Relaxed point defects in Li2Mo3S4 (P-1)

Each is one defect in a periodic cell, named by the atoms that it adds and removes. Nearby atoms may have rearranged, and its site needn't be the most stable one. Unless it was free, the lattice is the bulk crystal's, which may come from another functional.

One S vacancy (Li16Mo24S31), relaxed in r2SCAN:
71
Lattice="-5.7417 -6.2823 -6.8763 6.5852 -7.0492 6.6866 -14.1738 13.0576 0.0515" pbc="T T T"
S -10.225 -1.654 -5.986
S -17.385 4.917 -5.95
S -11.586 1.689 -5.308
S -6.965 -2.403 -4.917
Li -12.1 -0.516 -4.936
S -14.112 4.157 -4.873
Mo -4.537 -2.891 -4.049
Mo -11.702 3.715 -4.001
Mo -9.023 -1.526 -3.772
Mo -16.144 5.012 -3.767
Mo -3.296 -4.917 -3.204
Mo -10.458 1.588 -3.106
Mo -7.784 -3.634 -2.893
Mo -14.916 2.884 -2.877
S -4.174 -7.379 -2.765
S -11.206 -0.883 -2.643
S -4.596 -0.745 -2.601
S -11.676 5.79 -2.606
Li -6.892 0.368 -2.327
Li -13.987 6.956 -2.161
S -5.365 -4.145 -2.055
S -12.53 2.418 -1.982
Mo -2.982 -9.383 -1.79
Mo -10.022 -2.858 -1.727
Mo -3.383 -2.75 -1.677
Mo -10.492 3.809 -1.652
S -0.855 -8.14 -1.614
S -7.908 -1.602 -1.557
S -1.281 -1.465 -1.479
S -8.358 5.042 -1.5
S -2.113 -4.81 -0.914
S -9.304 1.724 -0.877
Li -4.239 -5.965 -0.745
Li -4.733 0.758 -0.626
Li -11.457 6.815 -0.403
Li -11.64 1.17 -0.21
Li -9.068 -0.488 0.235
Li -1.8 -7.076 0.27
Li -2.343 -0.391 0.34
Li -9.002 5.66 0.633
S -4.116 -2.045 0.799
S -11.167 4.495 0.839
S 1.67 -5.223 1.413
Mo -2.869 -4.118 1.539
S -5.396 1.304 1.507
Mo -9.907 2.44 1.607
Mo -3.265 2.552 1.636
Mo -10.381 9.091 1.642
Li 0.964 -7.427 1.827
Li -6.274 -0.844 1.807
S -0.864 -2.752 1.894
S -7.878 3.86 1.948
Li 0.295 -0.594 2.089
S -1.686 -6.1 2.483
S -8.695 0.456 2.498
S -2.029 0.574 2.548
S -9.206 7.109 2.579
Mo 1.551 -3.19 2.737
Mo -5.492 3.335 2.809
Mo -2.9 -1.91 2.996
Mo -9.98 4.63 3.065
Mo 2.795 -5.312 3.615
Mo -4.251 1.212 3.679
Mo -1.665 -4.036 3.891
Mo -8.7 2.521 3.94
Li -7.747 6.467 4.422
S 0.737 -4.488 4.759
Li -1.062 0.153 4.768
S -6.288 2.052 4.808
S 4 -5.182 5.832
S -3.042 1.342 5.874
